Relaxed structures from a DFT study of S substituting for Al at the coincidence interface of NiAl(110) with Ru(0001)

They can include metastable forms and reference structures, such as a clean host or a free molecule. Learned potentials proposed many of the starting structures, and made any amorphous part.

A periodic cell (Al55Ni56Ru60S), relaxed in r2SCAN with the first 31 atoms held:
172
Lattice="0 8.0993 0 -11.4542 -4.0497 0 -1.27 0 22.9982" pbc="T T T"
Ru -9.828 -2.694 18.972
Ru -12.131 -1.323 18.952
Ru -7.493 -1.332 18.971
Ru -9.79 0.001 18.965
Ru -5.289 0.001 19.039
Ru -12.131 1.324 18.952
Ru -7.493 1.334 18.971
Ru -2.93 1.272 18.964
Ru -9.828 2.695 18.972
Ru -5.188 2.766 18.962
Ru -12.036 4.05 19.011
Ru -7.566 4.05 18.987
Ru -5.188 5.334 18.962
Ru -2.93 6.829 18.964
Ru -2.924 4.05 19.089
Al -11.429 -2.161 21.174
Al -8.602 -2.043 21.175
Ni -7.287 0.001 21.225
Ni -4.118 0.001 21.246
Ni -1.669 0.001 21.24
Al -5.777 1.871 21.181
Al -8.602 2.044 21.175
Al -11.429 2.162 21.174
Al -2.874 2.252 21.186
Ni -9.928 4.05 21.223
Ni -4.55 4.05 21.21
Ni -1.196 4.05 21.193
Al -2.874 5.849 21.186
Al -5.777 6.229 21.181
Ni -10.062 0.001 21.402
Ni -7.091 4.05 21.38
Ni -8.766 -2.025 0.236
Ni -5.888 -1.984 0.241
Al -4.443 0.019 0.22
Ni -5.886 2.029 0.237
Ni -8.764 2.07 0.239
Ni -3.032 2.055 0.204
Ni -0.168 2.057 0.203
Al -10.217 4.068 0.204
Al -1.599 4.068 0.222
Ni -3.021 6.087 0.213
Ni -0.178 6.085 0.209
Al -10.203 0.029 0.304
Al -7.326 0.024 0.281
Al -1.605 0.028 0.305
Al -7.316 4.074 0.263
Al -4.448 4.079 0.316
Al -10.187 -1.98 2.266
Al -7.32 -1.976 2.28
Ni -5.88 0.05 2.268
Ni -8.753 0.052 2.295
Ni -3.036 0.053 2.287
Ni -0.155 0.051 2.278
Al -10.194 2.078 2.274
Al -7.322 2.074 2.279
Al -4.458 2.071 2.27
Al -1.595 2.075 2.257
Ni -8.761 4.099 2.255
Ni -5.893 4.104 2.294
Ni -3.013 4.098 2.292
Ni -0.175 4.098 2.289
Al -4.449 6.127 2.28
Al -1.596 6.123 2.277
Ni -11.61 -1.95 4.284
Ni -8.747 -1.95 4.304
Ni -5.883 -1.96 4.318
Al -10.181 0.073 4.303
Al -7.306 0.07 4.313
Al -4.464 0.068 4.308
Al -1.589 0.07 4.292
Ni -11.613 2.099 4.324
Ni -8.751 2.093 4.31
Ni -5.888 2.099 4.307
Ni -3.025 2.097 4.286
Al -10.174 4.119 4.297
Al -7.327 4.12 4.309
Al -4.452 4.123 4.304
Al -1.591 4.125 4.305
Ni -3.021 6.149 4.332
Ni -11.607 -3.949 6.295
Al -10.18 -1.941 6.33
Al -7.316 -1.933 6.34
Ni -11.608 0.089 6.308
Ni -8.748 0.093 6.324
Ni -3.015 0.101 6.295
Al -7.315 2.113 6.337
Al -4.448 2.11 6.33
Al -1.583 2.115 6.31
Ni -8.765 4.131 6.343
Ni -5.871 4.146 6.323
Ni -3.017 4.132 6.315
Ni -5.869 0.077 6.367
Al -10.199 2.121 6.366
Al -4.42 6.173 6.377
Al -1.585 6.165 6.375
Al -10.184 0.102 8.301
Al -1.583 0.149 8.273
Al -1.572 4.093 8.306
Al -7.306 4.158 8.319
Al -4.432 4.171 8.323
Ni -11.594 -1.917 8.386
Ni -8.76 -1.942 8.376
Ni -5.875 -1.886 8.383
Al -7.334 0.11 8.369
Al -4.41 0.103 8.389
Ni -8.747 2.148 8.387
Ni -5.869 2.115 8.36
Ni -3.02 2.159 8.377
Al -10.199 4.138 8.389
Ni -11.658 2.12 8.531
Ni -2.924 6.164 8.552
Ni -5.857 4.264 10.213
Ni -8.872 0.152 10.279
Ni -2.88 0.23 10.31
Ni -11.816 -3.93 10.351
Al -10.142 -2.107 10.402
Al -7.334 -1.818 10.437
Ni -11.408 0.134 10.407
Ni -5.924 0.123 10.369
Al -7.252 2.109 10.424
Al -4.508 2.103 10.413
Al -1.586 2.313 10.411
Ni -8.552 4.164 10.385
Ni -3.156 4.216 10.415
S -1.515 5.76 10.361
Al -10.071 2.332 10.471
Al -4.484 6.33 10.476
Ru -10.502 4.053 12.54
Ru -1.394 6.748 12.479
Ru -5.961 -1.36 12.625
Ru -8.199 -0.014 12.62
Ru -3.734 -0.026 12.603
Ru -1.389 1.266 12.617
Ru -5.954 1.353 12.637
Ru -8.284 2.724 12.635
Ru -3.634 2.706 12.649
Ru -5.974 4.009 12.642
Ru -1.406 4.02 12.585
Ru -8.286 5.371 12.639
Ru -10.579 -1.277 12.653
Ru -10.55 1.282 12.656
Ru -3.682 5.371 12.68
Ru -9.81 -2.7 14.734
Ru -12.106 -1.368 14.713
Ru -9.772 -0.004 14.739
Ru -7.507 1.345 14.743
Ru -2.925 1.327 14.719
Ru -12.101 1.354 14.71
Ru -9.813 2.693 14.739
Ru -5.208 2.699 14.742
Ru -12.079 4.032 14.731
Ru -7.512 4.048 14.726
Ru -5.218 5.38 14.734
Ru -2.918 6.756 14.703
Ru -7.508 -1.358 14.751
Ru -5.233 -0.007 14.751
Ru -2.931 4.048 14.79
Ru -3.706 -0.009 16.835
Ru -10.547 4.047 16.841
Ru -1.391 4.048 16.817
Ru -5.968 -1.361 16.862
Ru -10.562 -1.345 16.873
Ru -8.257 -0.005 16.881
Ru -10.562 1.337 16.874
Ru -1.385 1.331 16.879
Ru -5.965 1.352 16.865
Ru -8.27 2.699 16.863
Ru -3.67 2.69 16.88
Ru -5.995 4.043 16.885
Ru -8.271 5.392 16.869
Ru -3.67 5.403 16.882
Ru -1.39 6.754 16.873

A periodic cell (Al55Ni56Ru60S), relaxed in r2SCAN with the first 31 atoms held:
172
Lattice="0 8.0993 0 -11.4542 -4.0497 0 -1.27 0 22.9982" pbc="T T T"
Ru -9.828 -2.694 18.972
Ru -12.131 -1.323 18.952
Ru -7.493 -1.332 18.971
Ru -9.79 0.001 18.965
Ru -5.289 0.001 19.039
Ru -12.131 1.324 18.952
Ru -7.493 1.334 18.971
Ru -2.93 1.272 18.964
Ru -9.828 2.695 18.972
Ru -5.188 2.766 18.962
Ru -12.036 4.05 19.011
Ru -7.566 4.05 18.987
Ru -5.188 5.334 18.962
Ru -2.93 6.829 18.964
Ru -2.924 4.05 19.089
Al -11.429 -2.161 21.174
Al -8.602 -2.043 21.175
Ni -7.287 0.001 21.225
Ni -4.118 0.001 21.246
Ni -1.669 0.001 21.24
Al -5.777 1.871 21.181
Al -8.602 2.044 21.175
Al -11.429 2.162 21.174
Al -2.874 2.252 21.186
Ni -9.928 4.05 21.223
Ni -4.55 4.05 21.21
Ni -1.196 4.05 21.193
Al -2.874 5.849 21.186
Al -5.777 6.229 21.181
Ni -10.062 0.001 21.402
Ni -7.091 4.05 21.38
Ni -8.779 -2.059 0.232
Ni -5.899 -2.019 0.235
Al -4.458 -0.011 0.216
Ni -8.78 2.036 0.233
Ni -5.903 1.993 0.234
Ni -3.039 2.023 0.204
Ni -0.19 2.024 0.202
Al -10.233 4.039 0.197
Al -1.615 4.04 0.216
Ni -3.044 6.055 0.206
Ni -0.185 6.053 0.203
Al -10.218 -0.013 0.299
Al -7.339 -0.015 0.278
Al -1.619 -0.015 0.3
Al -7.329 4.038 0.258
Al -4.462 4.034 0.311
Ni -8.792 4.026 2.24
Al -10.219 -2.055 2.26
Al -7.35 -2.052 2.269
Ni -8.784 -0.025 2.288
Ni -5.906 -0.028 2.261
Ni -3.061 -0.031 2.274
Al -10.219 2.002 2.263
Al -7.351 1.998 2.27
Al -4.481 1.993 2.267
Al -1.623 1.998 2.26
Ni -5.919 4.02 2.285
Ni -3.041 4.021 2.282
Ni -0.205 4.021 2.275
Al -4.482 6.05 2.27
Al -1.622 6.045 2.26
Ni -0.184 8.072 2.268
Ni -11.652 -2.068 4.29
Ni -8.791 -2.063 4.295
Al -10.227 -0.043 4.293
Al -7.352 -0.042 4.296
Al -4.5 -0.041 4.293
Al -1.625 -0.042 4.287
Ni -11.652 1.983 4.294
Ni -8.794 1.974 4.295
Ni -5.928 1.991 4.301
Ni -3.061 1.98 4.295
Al -10.219 4.007 4.284
Al -7.371 4.007 4.288
Al -4.488 4.008 4.296
Al -1.634 4.007 4.294
Ni -5.931 6.03 4.301
Ni -3.06 6.035 4.297
Al -10.233 -2.089 6.324
Al -7.377 -2.084 6.335
Ni -11.677 -0.057 6.3
Ni -8.8 -0.063 6.313
Ni -5.939 -0.051 6.33
Ni -3.065 -0.058 6.293
Al -10.234 1.971 6.33
Al -7.374 1.966 6.33
Al -4.5 1.967 6.322
Al -1.637 1.971 6.318
Ni -11.647 3.994 6.312
Ni -8.812 3.976 6.305
Ni -5.941 3.991 6.297
Ni -3.06 3.997 6.327
Al -4.5 6.018 6.317
Al -1.632 6.017 6.324
Al -10.276 -0.06 8.262
Al -4.466 -0.077 8.319
Al -1.645 -0.066 8.286
Al -7.385 4.008 8.31
Al -4.517 3.968 8.314
Ni -5.912 6.015 8.312
Ni -11.686 -2.095 8.374
Ni -8.852 -2.085 8.356
Al -7.387 -0.087 8.358
Ni -5.951 1.911 8.354
Ni -11.674 1.975 8.394
Ni -8.811 1.958 8.384
Ni -3.067 1.979 8.36
Al -10.238 3.993 8.377
Al -1.637 3.99 8.376
Ni -3.071 5.975 8.359
Ni -5.963 3.88 10.208
Ni -5.764 -0.108 10.316
Ni -2.991 -0.115 10.275
Ni -9.074 -0.012 10.258
Al -10.289 -2.304 10.406
Ni -11.493 -0.036 10.364
Al -7.363 1.85 10.426
Al -4.514 1.893 10.412
Al -1.69 2.147 10.398
Al -10.23 2.219 10.414
Ni -11.964 3.995 10.39
Ni -8.619 4 10.372
Ni -3.249 3.977 10.394
Al -1.689 5.826 10.417
Al -4.57 5.972 10.396
S -7.508 -1.29 10.95
Ru -10.494 4.041 12.526
Ru -1.394 4.048 12.538
Ru -10.56 -1.269 12.627
Ru -5.898 -1.334 12.641
Ru -3.705 0.029 12.629
Ru -10.56 1.275 12.641
Ru -5.924 1.384 12.612
Ru -3.62 2.711 12.643
Ru -8.261 2.751 12.629
Ru -5.92 4.073 12.641
Ru -8.26 5.36 12.554
Ru -3.609 5.395 12.643
Ru -1.36 6.814 12.641
Ru -8.234 0.06 12.668
Ru -1.344 1.297 12.654
Ru -9.777 -2.692 14.705
Ru -12.079 -1.347 14.72
Ru -12.086 1.355 14.717
Ru -2.909 1.351 14.729
Ru -9.791 2.7 14.733
Ru -5.194 2.717 14.735
Ru -7.486 4.067 14.706
Ru -5.194 5.4 14.737
Ru -2.912 6.768 14.728
Ru -7.49 -1.345 14.775
Ru -9.77 0.003 14.758
Ru -5.223 0.016 14.751
Ru -7.482 1.376 14.761
Ru -12.054 4.05 14.776
Ru -2.914 4.054 14.775
Ru -3.701 0.005 16.839
Ru -10.528 4.056 16.836
Ru -1.385 4.053 16.815
Ru -5.953 -1.353 16.874
Ru -10.552 -1.344 16.884
Ru -8.25 0.006 16.883
Ru -10.555 1.343 16.874
Ru -1.38 1.345 16.882
Ru -5.954 1.361 16.876
Ru -8.26 2.712 16.861
Ru -3.662 2.702 16.879
Ru -5.986 4.053 16.895
Ru -8.264 5.394 16.868
Ru -3.661 5.405 16.878
Ru -1.38 6.759 16.881

A periodic cell (Al55Ni56Ru60S), relaxed in r2SCAN with the first 31 atoms held:
172
Lattice="0 8.0993 0 -11.4542 -4.0497 0 -1.27 0 22.9982" pbc="T T T"
Ru -9.828 -2.694 18.972
Ru -12.131 -1.323 18.952
Ru -7.493 -1.332 18.971
Ru -9.79 0.001 18.965
Ru -5.289 0.001 19.039
Ru -12.131 1.324 18.952
Ru -7.493 1.334 18.971
Ru -2.93 1.272 18.964
Ru -9.828 2.695 18.972
Ru -5.188 2.766 18.962
Ru -12.036 4.05 19.011
Ru -7.566 4.05 18.987
Ru -5.188 5.334 18.962
Ru -2.93 6.829 18.964
Ru -2.924 4.05 19.089
Al -11.429 -2.161 21.174
Al -8.602 -2.043 21.175
Ni -7.287 0.001 21.225
Ni -4.118 0.001 21.246
Ni -1.669 0.001 21.24
Al -5.777 1.871 21.181
Al -8.602 2.044 21.175
Al -11.429 2.162 21.174
Al -2.874 2.252 21.186
Ni -9.928 4.05 21.223
Ni -4.55 4.05 21.21
Ni -1.196 4.05 21.193
Al -2.874 5.849 21.186
Al -5.777 6.229 21.181
Ni -10.062 0.001 21.402
Ni -7.091 4.05 21.38
Ni -8.779 -2.066 0.232
Ni -5.897 -2.027 0.236
Al -4.458 -0.019 0.22
Ni -8.783 2.029 0.241
Ni -5.905 1.986 0.242
Ni -3.04 2.015 0.206
Ni -0.194 2.016 0.202
Al -10.234 4.031 0.203
Al -1.617 4.033 0.221
Ni -3.045 6.045 0.211
Ni -0.185 6.046 0.21
Al -10.22 -0.023 0.304
Al -7.339 -0.023 0.282
Al -1.622 -0.027 0.305
Al -7.329 4.028 0.263
Al -4.463 4.023 0.315
Al -10.224 -2.077 2.258
Al -7.345 -2.073 2.269
Ni -8.783 -0.053 2.296
Ni -3.066 -0.051 2.286
Ni -5.904 -0.049 2.268
Al -10.22 1.98 2.278
Al -7.354 1.976 2.283
Al -4.484 1.973 2.277
Al -1.63 1.977 2.264
Ni -8.791 4.004 2.253
Ni -5.917 3.996 2.294
Ni -3.045 3.999 2.291
Ni -0.211 4 2.285
Al -4.481 6.028 2.277
Al -1.625 6.025 2.271
Ni -0.191 8.05 2.279
Ni -11.662 -2.103 4.284
Ni -8.789 -2.095 4.279
Al -10.231 -0.071 4.296
Al -7.346 -0.07 4.305
Al -4.504 -0.071 4.315
Al -1.639 -0.074 4.298
Ni -8.792 1.946 4.326
Ni -11.659 1.952 4.32
Ni -5.931 1.959 4.319
Ni -3.069 1.953 4.308
Al -10.221 3.974 4.291
Al -7.367 3.976 4.297
Al -4.493 3.978 4.315
Al -1.638 3.978 4.308
Ni -5.925 6 4.304
Ni -3.065 6.003 4.315
Al -10.238 -2.118 6.304
Al -7.37 -2.115 6.324
Ni -11.669 -0.1 6.303
Ni -8.801 -0.102 6.295
Ni -3.074 -0.095 6.327
Al -4.504 1.929 6.347
Al -1.642 1.938 6.332
Ni -5.951 3.949 6.325
Ni -11.666 3.958 6.299
Ni -8.805 3.967 6.309
Ni -3.061 3.964 6.344
Al -4.506 5.985 6.341
Ni -5.945 -0.079 6.367
Al -10.235 1.933 6.364
Al -7.398 1.925 6.372
Al -1.627 5.977 6.363
Al -10.236 -0.165 8.265
Al -1.64 -0.105 8.3
Al -7.402 3.918 8.325
Al -4.522 3.934 8.324
Al -10.258 4.003 8.3
Ni -8.8 -2.164 8.363
Ni -11.69 -2.132 8.384
Al -7.407 -0.109 8.371
Al -4.484 -0.114 8.39
Ni -5.949 1.879 8.385
Ni -3.063 1.938 8.39
Al -1.635 3.957 8.39
Ni -3.081 5.946 8.395
Ni -5.954 5.976 8.361
Ni -11.639 1.913 8.502
Ni -8.91 1.919 8.543
Ni -5.983 3.824 10.214
Ni -8.906 -0.238 10.287
Ni -11.434 -0.095 10.347
Ni -2.905 -0.147 10.315
S -10.341 2.265 10.32
Al -10.227 -2.3 10.41
Al -7.33 -2.135 10.408
Ni -5.964 -0.128 10.367
Al -4.506 1.794 10.436
Al -1.662 2.132 10.404
Ni -11.839 3.913 10.39
Ni -8.739 3.863 10.406
Ni -3.314 3.932 10.404
Al -4.59 6.006 10.425
Al -7.363 1.785 10.481
Al -1.76 5.75 10.464
Ru -10.514 1.347 12.486
Ru -1.395 4.043 12.518
Ru -10.549 -1.252 12.612
Ru -5.947 -1.345 12.634
Ru -8.166 0.035 12.607
Ru -3.706 0.027 12.628
Ru -5.928 1.359 12.628
Ru -3.624 2.71 12.644
Ru -10.49 4.083 12.604
Ru -5.932 4.1 12.641
Ru -8.266 5.376 12.639
Ru -3.613 5.4 12.643
Ru -1.365 6.813 12.649
Ru -1.352 1.289 12.656
Ru -8.236 2.753 12.679
Ru -9.794 -2.674 14.731
Ru -12.075 -1.34 14.71
Ru -7.495 -1.338 14.742
Ru -9.763 0.022 14.697
Ru -12.062 1.346 14.679
Ru -2.91 1.35 14.73
Ru -9.79 2.697 14.735
Ru -5.195 2.726 14.728
Ru -7.484 4.069 14.728
Ru -5.189 5.408 14.747
Ru -2.908 6.768 14.728
Ru -5.217 0.008 14.753
Ru -7.489 1.363 14.758
Ru -12.056 4.046 14.791
Ru -2.909 4.056 14.765
Ru -3.698 0.004 16.84
Ru -10.526 4.055 16.845
Ru -1.381 4.059 16.807
Ru -10.549 -1.327 16.872
Ru -5.958 -1.349 16.865
Ru -8.253 0.006 16.878
Ru -10.552 1.34 16.866
Ru -1.378 1.349 16.882
Ru -5.953 1.362 16.865
Ru -8.259 2.708 16.868
Ru -3.66 2.704 16.878
Ru -5.985 4.057 16.887
Ru -8.261 5.405 16.865
Ru -3.659 5.406 16.878
Ru -1.377 6.752 16.883

A periodic cell (Al55Ni56Ru60S), relaxed in r2SCAN with the first 31 atoms held:
172
Lattice="0 8.0993 0 -11.4542 -4.0497 0 -1.27 0 22.9982" pbc="T T T"
Ru -9.828 -2.694 18.972
Ru -12.131 -1.323 18.952
Ru -7.493 -1.332 18.971
Ru -9.79 0.001 18.965
Ru -5.289 0.001 19.039
Ru -12.131 1.324 18.952
Ru -7.493 1.334 18.971
Ru -2.93 1.272 18.964
Ru -9.828 2.695 18.972
Ru -5.188 2.766 18.962
Ru -12.036 4.05 19.011
Ru -7.566 4.05 18.987
Ru -5.188 5.334 18.962
Ru -2.93 6.829 18.964
Ru -2.924 4.05 19.089
Al -11.429 -2.161 21.174
Al -8.602 -2.043 21.175
Ni -7.287 0.001 21.225
Ni -4.118 0.001 21.246
Ni -1.669 0.001 21.24
Al -5.777 1.871 21.181
Al -8.602 2.044 21.175
Al -11.429 2.162 21.174
Al -2.874 2.252 21.186
Ni -9.928 4.05 21.223
Ni -4.55 4.05 21.21
Ni -1.196 4.05 21.193
Al -2.874 5.849 21.186
Al -5.777 6.229 21.181
Ni -10.062 0.001 21.402
Ni -7.091 4.05 21.38
Ni -8.769 -2.054 0.234
Ni -5.89 -2.013 0.237
Al -4.448 -0.007 0.218
Ni -8.769 2.041 0.232
Ni -5.893 2 0.234
Ni -3.031 2.03 0.203
Ni -0.178 2.029 0.205
Al -10.222 4.043 0.197
Al -1.603 4.044 0.216
Ni -3.033 6.059 0.208
Ni -0.177 6.057 0.203
Al -10.206 -0.008 0.299
Al -7.329 -0.01 0.279
Al -1.611 -0.009 0.301
Al -7.32 4.044 0.259
Al -4.453 4.042 0.311
Ni -8.773 4.033 2.242
Al -10.197 -2.046 2.264
Al -7.329 -2.043 2.275
Ni -8.763 -0.019 2.29
Ni -5.888 -0.02 2.267
Ni -3.043 -0.019 2.283
Al -10.198 2.011 2.262
Al -7.333 2.005 2.268
Al -4.46 2.002 2.266
Al -1.602 2.008 2.261
Ni -5.901 4.025 2.286
Ni -3.019 4.032 2.277
Ni -0.18 4.031 2.276
Al -4.464 6.059 2.273
Al -1.603 6.056 2.261
Ni -0.164 8.081 2.267
Ni -11.618 -2.053 4.294
Ni -8.762 -2.049 4.302
Al -10.191 -0.03 4.303
Al -7.322 -0.029 4.306
Al -4.478 -0.029 4.303
Al -1.595 -0.03 4.287
Ni -11.617 1.995 4.291
Ni -8.763 1.989 4.295
Ni -5.905 2.007 4.289
Ni -3.031 1.99 4.296
Al -10.19 4.022 4.285
Al -7.348 4.024 4.286
Al -4.46 4.021 4.289
Al -1.596 4.02 4.286
Ni -5.903 6.038 4.317
Ni -3.034 6.047 4.3
Al -10.199 -2.064 6.333
Ni -11.636 -0.037 6.309
Ni -8.75 -0.045 6.333
Ni -3.027 -0.046 6.296
Al -10.189 1.99 6.331
Al -7.341 1.984 6.328
Al -4.463 1.982 6.316
Al -1.596 1.987 6.322
Ni -11.609 4.011 6.31
Ni -8.78 4.016 6.312
Ni -5.911 4.018 6.278
Ni -3.008 4.009 6.287
Al -4.473 6.043 6.335
Al -1.589 6.036 6.317
Al -7.322 -2.052 6.355
Ni -5.905 -0.015 6.354
Al -4.444 3.985 8.238
Al -10.219 -0.045 8.283
Al -4.407 -0.048 8.34
Al -1.598 -0.046 8.288
Al -7.365 4.003 8.276
Ni -2.997 6.018 8.31
Ni -11.652 -2.061 8.396
Ni -8.782 -2.074 8.388
Al -7.327 -0.053 8.408
Ni -11.613 1.987 8.383
Ni -8.772 1.98 8.398
Ni -5.908 1.966 8.351
Ni -3.016 1.998 8.36
Al -10.21 4.016 8.378
Al -1.602 4.022 8.372
Ni -5.876 6.027 8.42
Ni -5.926 3.894 10.111
Ni -9.005 0.006 10.305
Ni -2.881 -0.012 10.32
Ni -3.254 4.047 10.345
Al -10.222 -2.264 10.416
Al -7.477 -1.871 10.45
Ni -5.629 -0.23 10.391
Ni -11.438 -0.015 10.369
Al -7.296 1.797 10.448
Al -4.492 1.881 10.411
Al -10.184 2.23 10.419
Al -1.663 2.222 10.415
Ni -11.891 4.037 10.38
Ni -8.568 4.027 10.383
Al -1.633 5.859 10.385
S -5.025 5.701 10.816
Ru -10.495 4.047 12.528
Ru -1.409 4.062 12.532
Ru -10.56 -1.265 12.627
Ru -8.201 0.007 12.631
Ru -3.709 0.046 12.645
Ru -10.567 1.275 12.63
Ru -5.936 1.346 12.62
Ru -1.361 1.296 12.65
Ru -8.27 2.726 12.626
Ru -3.628 2.71 12.634
Ru -5.967 4.053 12.649
Ru -8.291 5.364 12.647
Ru -3.615 5.423 12.607
Ru -1.375 6.822 12.627
Ru -5.979 -1.344 12.671
Ru -9.81 -2.691 14.74
Ru -12.092 -1.34 14.712
Ru -9.768 0.007 14.736
Ru -12.097 1.358 14.711
Ru -7.498 1.357 14.749
Ru -2.92 1.354 14.731
Ru -9.802 2.697 14.729
Ru -5.204 2.716 14.721
Ru -7.508 4.052 14.725
Ru -2.924 6.769 14.722
Ru -7.514 -1.349 14.76
Ru -5.226 0.006 14.769
Ru -12.063 4.05 14.775
Ru -2.926 4.062 14.753
Ru -5.2 5.394 14.764
Ru -10.538 4.049 16.843
Ru -1.397 4.055 16.809
Ru -5.966 -1.356 16.872
Ru -10.56 -1.336 16.873
Ru -8.256 0.002 16.88
Ru -3.704 0.006 16.852
Ru -10.561 1.341 16.873
Ru -1.384 1.347 16.881
Ru -5.961 1.361 16.864
Ru -8.268 2.703 16.864
Ru -3.667 2.705 16.882
Ru -5.993 4.046 16.887
Ru -8.27 5.395 16.873
Ru -3.663 5.403 16.883
Ru -1.387 6.758 16.878

A periodic cell (Al55Ni56Ru60S), relaxed in r2SCAN with the first 31 atoms held:
172
Lattice="0 8.0993 0 -11.4542 -4.0497 0 -1.27 0 22.9982" pbc="T T T"
Ru -9.828 -2.694 18.972
Ru -12.131 -1.323 18.952
Ru -7.493 -1.332 18.971
Ru -9.79 0.001 18.965
Ru -5.289 0.001 19.039
Ru -12.131 1.324 18.952
Ru -7.493 1.334 18.971
Ru -2.93 1.272 18.964
Ru -9.828 2.695 18.972
Ru -5.188 2.766 18.962
Ru -12.036 4.05 19.011
Ru -7.566 4.05 18.987
Ru -5.188 5.334 18.962
Ru -2.93 6.829 18.964
Ru -2.924 4.05 19.089
Al -11.429 -2.161 21.174
Al -8.602 -2.043 21.175
Ni -7.287 0.001 21.225
Ni -4.118 0.001 21.246
Ni -1.669 0.001 21.24
Al -5.777 1.871 21.181
Al -8.602 2.044 21.175
Al -11.429 2.162 21.174
Al -2.874 2.252 21.186
Ni -9.928 4.05 21.223
Ni -4.55 4.05 21.21
Ni -1.196 4.05 21.193
Al -2.874 5.849 21.186
Al -5.777 6.229 21.181
Ni -10.062 0.001 21.402
Ni -7.091 4.05 21.38
Ni -8.774 -2.047 0.237
Ni -5.896 -2.006 0.238
Al -4.449 0 0.221
Ni -8.771 2.048 0.237
Ni -5.896 2.007 0.239
Ni -3.035 2.035 0.207
Ni -0.179 2.037 0.207
Al -10.227 4.049 0.206
Al -1.607 4.049 0.216
Ni -3.033 6.066 0.208
Ni -0.18 6.063 0.205
Al -10.209 0.001 0.3
Al -7.332 0 0.282
Al -1.611 0.001 0.307
Al -7.325 4.051 0.264
Al -4.458 4.05 0.312
Al -10.207 -2.031 2.271
Al -7.337 -2.026 2.28
Ni -8.772 0 2.292
Ni -5.89 0 2.269
Ni -3.045 -0.001 2.294
Ni -0.174 -0.001 2.294
Al -10.205 2.031 2.268
Al -7.337 2.025 2.279
Al -4.468 2.02 2.27
Al -1.609 2.025 2.264
Ni -5.904 4.049 2.292
Ni -0.19 4.05 2.272
Ni -8.781 4.05 2.257
Ni -3.027 4.05 2.275
Al -4.468 6.079 2.269
Al -1.609 6.074 2.264
Ni -11.638 -2.021 4.303
Ni -8.778 -2.03 4.306
Al -10.204 -0.004 4.297
Al -7.334 -0.003 4.304
Al -4.47 -0.002 4.322
Al -1.609 -0.002 4.313
Ni -11.632 2.02 4.297
Ni -8.778 2.025 4.304
Ni -5.899 2.023 4.309
Ni -3.044 2.021 4.294
Al -10.217 4.048 4.325
Al -7.346 4.047 4.298
Al -4.468 4.048 4.299
Al -1.615 4.046 4.287
Ni -5.899 6.071 4.307
Ni -3.047 6.072 4.293
Al -10.216 -2.043 6.342
Al -7.34 -2.028 6.326
Ni -11.633 -0.006 6.297
Ni -8.782 -0.011 6.323
Ni -5.918 -0.005 6.347
Ni -3.027 -0.003 6.343
Al -10.208 2.024 6.337
Al -7.341 2.017 6.327
Al -4.467 2.011 6.34
Al -1.632 2.062 6.317
Ni -8.77 4.044 6.327
Ni -5.895 4.048 6.313
Ni -3.046 4.052 6.323
Al -1.616 6.024 6.295
Al -4.465 6.086 6.34
Ni -11.69 4.052 6.399
Al -10.231 -0.032 8.294
Al -7.33 4.044 8.309
Al -4.461 4.068 8.311
Ni -11.695 -2.101 8.409
Ni -8.763 -2.046 8.374
S -1.413 -0.135 8.393
Al -7.362 -0.004 8.357
Al -4.498 0.009 8.375
Ni -11.652 2.019 8.421
Ni -8.769 2.022 8.372
Ni -5.912 2.007 8.367
Ni -3.067 2.086 8.398
Al -10.124 4.038 8.389
Al -1.597 4.035 8.384
Ni -5.911 6.097 8.366
Ni -3.003 6.075 8.392
Ni -2.797 0.001 10.17
Ni -5.903 4.045 10.193
Ni -8.88 -0.019 10.262
Ni -11.812 4.04 10.344
Al -10.161 -2.212 10.414
Al -7.31 -1.975 10.427
Ni -11.359 -0.003 10.4
Ni -5.982 -0.005 10.376
Al -4.493 1.896 10.43
Al -7.317 1.96 10.428
Al -10.141 2.194 10.423
Ni -8.587 4.046 10.394
Ni -3.303 4.05 10.418
Al -4.487 6.2 10.425
Al -1.643 2.306 10.471
Al -1.632 5.773 10.487
Ru -3.705 0.008 12.535
Ru -1.4 4.05 12.547
Ru -10.492 4.052 12.519
Ru -5.941 -1.351 12.625
Ru -10.561 -1.272 12.641
Ru -8.177 0.006 12.603
Ru -10.564 1.279 12.648
Ru -5.942 1.358 12.627
Ru -8.272 2.735 12.639
Ru -3.635 2.715 12.644
Ru -5.95 4.058 12.639
Ru -8.273 5.372 12.638
Ru -3.635 5.39 12.645
Ru -1.357 6.82 12.65
Ru -1.356 1.285 12.65
Ru -9.796 -2.692 14.738
Ru -12.088 -1.352 14.721
Ru -7.497 -1.348 14.738
Ru -9.762 0.003 14.73
Ru -5.219 0.003 14.737
Ru -2.917 1.341 14.711
Ru -12.089 1.356 14.724
Ru -7.496 1.354 14.742
Ru -9.797 2.696 14.739
Ru -5.201 2.711 14.73
Ru -7.498 4.055 14.72
Ru -5.2 5.395 14.734
Ru -2.919 6.765 14.712
Ru -12.059 4.051 14.786
Ru -2.923 4.051 14.775
Ru -3.703 0.001 16.83
Ru -10.531 4.051 16.844
Ru -1.391 4.051 16.817
Ru -5.96 -1.353 16.86
Ru -10.555 -1.338 16.875
Ru -8.252 0 16.877
Ru -10.555 1.339 16.877
Ru -1.386 1.344 16.883
Ru -5.959 1.356 16.86
Ru -8.263 2.703 16.864
Ru -3.667 2.695 16.877
Ru -5.989 4.05 16.885
Ru -8.262 5.399 16.866
Ru -3.665 5.407 16.877
Ru -1.387 6.758 16.881
